Relaxed surfaces of HfPt2Zn (Pmmn)

Miller indices refer to the conventional cell with roughly a = 4.7 Å, b = 5.7 Å, c = 4.8 Å. A slab's termination, or an adsorbate's site, needn't be the most stable one. Unless it was free, the lattice is the bulk crystal's, which may come from another functional.

A (001) slab (4 Hf, 8 Pt and 4 Zn atoms), relaxed in r2SCAN:
16
Lattice="4.6676 0 0 0 5.6719 0 0 0 22.8513" pbc="T T F"
Pt 1.167 2.862 7.568
Zn 3.501 4.254 7.609
Pt 1.167 5.646 7.568
Hf 3.501 1.418 8.224
Hf 1.167 4.254 9.784
Zn 1.167 1.418 10.04
Pt 3.501 2.837 10.509
Pt 3.501 5.671 10.509
Pt 1.167 0.001 12.342
Pt 1.167 2.835 12.342
Zn 3.501 4.254 12.811
Hf 3.501 1.418 13.068
Hf 1.167 4.254 14.628
Zn 1.167 1.418 15.243
Pt 3.501 0.026 15.283
Pt 3.501 2.81 15.283

A (001) slab with CO added as an adsorbate (1 C, 8 Hf, 1 O, 16 Pt and 8 Zn atoms), relaxed in r2SCAN with the first 16 atoms held:
34
Lattice="4.6676 5.6719 0 -4.6676 5.6719 0 0 0 22.8513" pbc="T T F"
Pt 1.167 2.862 6.318
Pt -3.501 5.646 6.318
Pt 1.167 5.646 6.318
Pt 1.167 8.534 6.318
Zn -1.167 4.254 6.359
Zn 3.501 4.254 6.359
Hf -1.167 1.418 6.974
Hf -1.167 7.09 6.974
Hf -3.501 4.254 8.534
Hf 1.167 4.254 8.534
Zn 1.167 1.418 8.79
Zn 1.167 7.09 8.79
Pt -1.167 2.837 9.259
Pt -1.167 5.671 9.259
Pt 3.501 5.671 9.259
Pt -1.167 8.509 9.259
Pt 1.167 2.829 11.078
Pt -3.501 5.673 11.079
Pt 1.167 5.681 11.078
Pt 1.167 8.509 11.079
Zn -1.142 4.255 11.575
Zn 3.475 4.255 11.575
Hf -1.166 1.419 11.827
Hf -1.168 7.091 11.827
Hf -3.501 4.258 13.364
Hf 1.167 4.257 13.431
Zn 1.167 1.418 13.995
Pt -1.185 2.816 14.033
Pt -1.186 5.699 14.035
Pt 3.519 5.699 14.035
Zn 1.167 7.097 13.985
Pt -1.149 8.488 14.033
C 1.167 4.263 15.684
O 1.167 4.264 16.828

A (001) slab with CO added as an adsorbate (1 C, 8 Hf, 1 O, 16 Pt and 8 Zn atoms), relaxed in r2SCAN with the first 16 atoms held:
34
Lattice="4.6676 5.6719 0 -4.6676 5.6719 0 0 0 22.8513" pbc="T T F"
Pt 1.167 2.862 6.318
Pt -3.501 5.646 6.318
Pt 1.167 5.646 6.318
Pt 1.167 8.534 6.318
Zn -1.167 4.254 6.359
Zn 3.501 4.254 6.359
Hf -1.167 1.418 6.974
Hf -1.167 7.09 6.974
Hf -3.501 4.254 8.534
Hf 1.167 4.254 8.534
Zn 1.167 1.418 8.79
Zn 1.167 7.09 8.79
Pt -1.167 2.837 9.259
Pt -1.167 5.671 9.259
Pt 3.501 5.671 9.259
Pt -1.167 8.509 9.259
Pt 1.166 2.827 11.084
Pt -3.507 5.661 11.082
Pt 1.175 5.663 11.085
Pt 1.169 8.496 11.087
Zn -1.166 4.283 11.621
Zn -1.166 9.919 11.562
Hf -1.161 1.423 11.795
Hf -1.171 7.081 11.839
Hf 1.168 4.214 13.371
Hf 1.17 9.892 13.37
Zn -3.487 7.048 13.928
Zn 1.156 7.049 13.876
Pt -1.163 2.72 14.04
Pt 3.505 5.647 13.999
Pt -1.167 8.471 14.04
Pt -1.165 5.596 14.203
C -1.149 5.337 16.111
O -1.14 5.25 17.251
